Relaxed structures: Cr4Al11

A uniaxial stress strained Cr4Al11 along [100]. Positive strain is tensile. The atoms and the rest of the lattice relaxed, so that the only stress is the imposed one.

Cr4Al11 (P-1), spin-polarized, relaxed in PBEsol (VASP):
{"group": "P-1", "cell": {"a": 5.038, "b": 5.096, "c": 8.878, "alpha": 74.41, "beta": 89.56, "gamma": 79.77}, "sites": [["Al", "1a", 0, 0, 0], ["Al", "2i", 0.0578, 0.8282, 0.3162], ["Al", "2i", 0.1475, 0.5367, 0.8733], ["Al", "2i", 0.1885, 0.2776, 0.3689], ["Al", "2i", 0.4238, 0.3326, 0.6275], ["Al", "2i", 0.4897, 0.0999, 0.1257], ["Cr", "2i", 0.2976, 0.8573, 0.5974], ["Cr", "2i", 0.3439, 0.6026, 0.1314]]}

Cr4Al11 (P-1), +1.2% uniaxial strain along [100], spin-polarized, relaxed in PBEsol (VASP):
{"group": "P-1", "cell": {"a": 5.098, "b": 5.098, "c": 8.853, "alpha": 89.69, "beta": 74.33, "gamma": 79.48}, "sites": [["Al", "1a", 0, 0, 0], ["Al", "2i", 0.1003, 0.4904, 0.1245], ["Al", "2i", 0.1791, 0.943, 0.6809], ["Al", "2i", 0.2706, 0.1925, 0.3672], ["Al", "2i", 0.3294, 0.4257, 0.6267], ["Al", "2i", 0.465, 0.851, 0.1261], ["Cr", "2i", 0.145, 0.704, 0.4004], ["Cr", "2i", 0.398, 0.6557, 0.8676]]}

Cr4Al11 (P-1), +2.4% uniaxial strain along [100], spin-polarized, relaxed in PBEsol (VASP):
{"group": "P-1", "cell": {"a": 5.101, "b": 5.159, "c": 8.826, "alpha": 89.82, "beta": 74.25, "gamma": 79.15}, "sites": [["Al", "1a", 0, 0, 0], ["Al", "2i", 0.1008, 0.4914, 0.1235], ["Al", "2i", 0.186, 0.9432, 0.6776], ["Al", "2i", 0.2644, 0.1958, 0.3655], ["Al", "2i", 0.3267, 0.4267, 0.6258], ["Al", "2i", 0.4668, 0.8493, 0.1254], ["Cr", "2i", 0.1469, 0.7052, 0.3985], ["Cr", "2i", 0.3987, 0.6552, 0.8666]]}

Cr4Al11 (P-1), +3.6% uniaxial strain along [100], spin-polarized, relaxed in PBEsol (VASP):
{"group": "P-1", "cell": {"a": 5.104, "b": 5.219, "c": 8.797, "alpha": 89.94, "beta": 74.19, "gamma": 78.82}, "sites": [["Al", "1a", 0, 0, 0], ["Al", "2i", 0.1011, 0.4927, 0.1226], ["Al", "2i", 0.1924, 0.9426, 0.6741], ["Al", "2i", 0.2589, 0.1987, 0.3638], ["Al", "2i", 0.3246, 0.427, 0.625], ["Al", "2i", 0.4684, 0.8476, 0.1248], ["Cr", "2i", 0.1483, 0.7062, 0.3969], ["Cr", "2i", 0.3992, 0.6546, 0.8657]]}

Cr4Al11 (P-1), +3.6% uniaxial strain along [100], other dimensions held, spin-polarized, relaxed in PBEsol (VASP):
{"group": "P-1", "cell": {"a": 5.102, "b": 5.219, "c": 8.878, "alpha": 89.54, "beta": 74.42, "gamma": 79.41}, "sites": [["Al", "1a", 0, 0, 0], ["Al", "2i", 0.1017, 0.4902, 0.1228], ["Al", "2i", 0.1867, 0.9459, 0.6782], ["Al", "2i", 0.2635, 0.1984, 0.365], ["Al", "2i", 0.3239, 0.4313, 0.6264], ["Al", "2i", 0.4661, 0.8482, 0.126], ["Cr", "2i", 0.1471, 0.7058, 0.3987], ["Cr", "2i", 0.3972, 0.6565, 0.8671]]}
